Relaxed structures: P-3m1 MgBr2(0001) on R-3m MgAl2Se4(0001)

7 cells of MgBr2(0001) on 7 of MgAl2Se4(0001), with [5-1-40] along [41-50]; the film is strained by +1.3% and +1.3% in the plane and −0.3% along its normal. The learned potential PET-MAD placed the film on the substrate, for up to three pairs of terminations. DFT then relaxed up to 6 Å on each side of the interface, with the rest of the substrate held and the rest of the film rigid, and the same atoms of each slab alone.

The interface (28 Al, 42 Br, 35 Mg and 56 Se atoms), relaxed in r2SCAN+rVV10:
161
Lattice="-1.9371 10.0654 0 -7.7483 -6.7102 0 0 0 56" pbc="T T F"
Se -7.745 -2.251 7.365
Se -3.871 -2.251 7.365
Se -5.808 1.104 7.365
Se -1.934 1.104 7.365
Se -7.745 4.459 7.365
Se -3.871 4.459 7.365
Se -1.934 7.814 7.365
Al -7.746 -4.488 8.424
Al -5.809 -1.133 8.424
Al -1.935 -1.133 8.424
Al -7.746 2.222 8.424
Al -3.872 2.222 8.424
Al -5.809 5.577 8.424
Al -1.935 5.577 8.424
Se -7.747 -4.474 10.708
Se -5.81 -1.119 10.708
Se -1.936 -1.119 10.708
Se -7.748 2.236 10.708
Se -3.873 2.236 10.708
Se -5.81 5.591 10.708
Se -1.936 5.591 10.708
Mg -7.748 -2.237 12.142
Mg -3.874 -2.237 12.142
Mg -5.811 1.118 12.142
Mg -1.937 1.118 12.142
Mg -7.748 4.473 12.142
Mg -3.874 4.473 12.142
Mg -1.937 7.829 12.142
Se -5.811 -3.355 13.574
Se -7.748 0 13.574
Se -3.874 0 13.574
Se 0 0 13.574
Se -5.811 3.355 13.574
Se -1.937 3.355 13.574
Se -3.874 6.71 13.574
Al -5.811 -3.355 15.859
Al -7.748 0 15.859
Al -3.874 0 15.859
Al 0 0 15.859
Al -5.811 3.355 15.859
Al -1.937 3.355 15.859
Al -3.874 6.71 15.859
Se -7.748 -2.237 16.911
Se -3.874 -2.237 16.911
Se -5.811 1.118 16.911
Se -1.937 1.118 16.911
Se -7.748 4.473 16.911
Se -3.874 4.473 16.911
Se -1.937 7.829 16.911
Se -5.811 -3.355 20.23
Se -7.748 0 20.23
Se -3.874 0 20.23
Se 0 0 20.23
Se -5.811 3.355 20.23
Se -1.937 3.355 20.23
Se -3.874 6.71 20.23
Al -7.748 -2.237 21.282
Al -3.874 -2.237 21.282
Al -5.811 1.118 21.282
Al -1.937 1.118 21.282
Al -7.748 4.473 21.282
Al -3.874 4.473 21.282
Al -1.937 7.829 21.282
Se -7.748 -2.237 23.567
Se -3.874 -2.237 23.567
Se -5.811 1.118 23.567
Se -1.937 1.118 23.567
Se -7.748 4.473 23.567
Se -3.874 4.473 23.567
Se -1.937 7.829 23.567
Mg -5.811 -3.355 24.999
Mg -7.748 0 24.999
Mg -3.874 0 24.999
Mg 0 0 24.999
Mg -5.811 3.355 24.999
Mg -1.937 3.355 24.999
Mg -3.874 6.71 24.999
Se -7.748 -4.47 26.435
Se -5.809 -1.12 26.437
Se -1.938 -1.117 26.426
Se -7.745 2.234 26.427
Se -3.873 2.238 26.434
Se -5.815 5.589 26.435
Se -1.939 5.591 26.43
Al -7.745 -4.469 28.719
Al -5.807 -1.124 28.722
Al -1.938 -1.114 28.709
Al -7.739 2.227 28.711
Al -3.871 2.237 28.719
Al -5.818 5.586 28.719
Al -1.943 5.587 28.713
Se -9.673 3.351 29.749
Se -5.809 -3.357 29.787
Se -7.753 -0.013 29.763
Se -3.869 0.005 29.774
Se -5.809 3.346 29.778
Se -1.937 3.355 29.779
Se -3.883 6.716 29.755
Br -7.865 -2.85 33.3
Br -4.272 -1.435 33.311
Br -0.693 0.016 33.347
Br -7.313 0.999 33.329
Br -3.72 2.414 33.301
Br -6.768 4.819 33.305
Br -3.143 6.246 33.341
Mg -7.041 -4.926 34.797
Mg -6.484 -1.099 34.792
Mg -2.899 0.338 34.802
Mg -5.93 2.744 34.793
Mg -2.328 4.168 34.795
Mg -5.379 6.566 34.799
Mg -1.778 8.011 34.827
Br -5.658 -3.175 36.279
Br -2.067 -1.742 36.291
Br -8.687 -0.784 36.287
Br -5.101 0.659 36.277
Br -1.509 2.104 36.28
Br -8.143 3.068 36.287
Br -4.549 4.488 36.277
Br -7.871 -2.854 39.516
Br -4.274 -1.417 39.516
Br -0.676 0.021 39.516
Br -7.318 0.98 39.516
Br -3.72 2.418 39.516
Br -6.764 4.815 39.516
Br -3.167 6.252 39.516
Mg -7.041 -4.931 40.998
Mg -6.487 -1.096 40.998
Mg -2.89 0.341 40.998
Mg -5.934 2.738 40.998
Mg -2.336 4.176 40.998
Mg -5.38 6.572 40.998
Mg -1.783 8.01 40.998
Br -5.658 -3.174 42.481
Br -2.061 -1.736 42.481
Br -8.702 -0.777 42.481
Br -5.105 0.661 42.481
Br -1.507 2.098 42.481
Br -8.149 3.057 42.481
Br -4.551 4.495 42.481
Br -7.863 -2.854 45.698
Br -4.266 -1.416 45.698
Br -0.668 0.022 45.698
Br -7.31 0.981 45.698
Br -3.712 2.418 45.698
Br -6.756 4.815 45.698
Br -3.159 6.253 45.698
Mg -7.036 -4.932 47.178
Mg -6.482 -1.097 47.178
Mg -2.885 0.341 47.178
Mg -5.929 2.737 47.178
Mg -2.332 4.175 47.178
Mg -5.376 6.572 47.178
Mg -1.778 8.009 47.178
Br -5.651 -3.173 48.669
Br -2.053 -1.735 48.669
Br -8.694 -0.777 48.669
Br -5.097 0.661 48.669
Br -1.5 2.099 48.669
Br -8.141 3.058 48.669
Br -4.544 4.496 48.669

The strained slab of P-3m1 MgBr2(0001) alone (42 Br and 21 Mg atoms), relaxed in r2SCAN+rVV10:
63
Lattice="-1.9371 10.0654 0 -7.7483 -6.7102 0 0 0 28.8" pbc="T T F"
Br -7.867 -2.857 6.726
Br -4.268 -1.419 6.725
Br -0.672 0.019 6.726
Br -7.314 0.978 6.726
Br -3.716 2.415 6.724
Br -6.76 4.812 6.724
Br -3.162 6.25 6.724
Mg -7.038 -4.931 8.212
Mg -6.484 -1.097 8.212
Mg -2.887 0.342 8.212
Mg -5.931 2.738 8.211
Mg -2.334 4.176 8.211
Mg -5.377 6.571 8.212
Mg -1.781 8.01 8.212
Br -5.652 -3.176 9.691
Br -2.056 -1.738 9.691
Br -8.696 -0.781 9.691
Br -5.099 0.659 9.691
Br -1.502 2.097 9.691
Br -8.143 3.055 9.691
Br -4.546 4.492 9.691
Br -7.869 -2.855 12.924
Br -4.271 -1.418 12.924
Br -0.674 0.02 12.924
Br -7.315 0.979 12.924
Br -3.718 2.417 12.924
Br -6.762 4.814 12.924
Br -3.165 6.251 12.924
Mg -7.038 -4.932 14.406
Mg -6.485 -1.097 14.406
Mg -2.888 0.34 14.406
Mg -5.931 2.737 14.406
Mg -2.334 4.175 14.406
Mg -5.378 6.571 14.406
Mg -1.781 8.009 14.406
Br -5.656 -3.175 15.889
Br -2.058 -1.737 15.889
Br -8.7 -0.778 15.889
Br -5.102 0.659 15.889
Br -1.505 2.097 15.889
Br -8.146 3.056 15.889
Br -4.549 4.494 15.889
Br -7.861 -2.855 19.106
Br -4.263 -1.417 19.106
Br -0.666 0.021 19.106
Br -7.308 0.98 19.106
Br -3.71 2.417 19.106
Br -6.754 4.814 19.106
Br -3.157 6.252 19.106
Mg -7.034 -4.933 20.585
Mg -6.48 -1.098 20.585
Mg -2.883 0.34 20.585
Mg -5.927 2.736 20.585
Mg -2.329 4.174 20.585
Mg -5.373 6.571 20.585
Mg -1.776 8.008 20.585
Br -5.648 -3.174 22.076
Br -2.051 -1.736 22.076
Br -8.692 -0.778 22.076
Br -5.095 0.66 22.076
Br -1.497 2.098 22.076
Br -8.139 3.057 22.076
Br -4.541 4.495 22.076
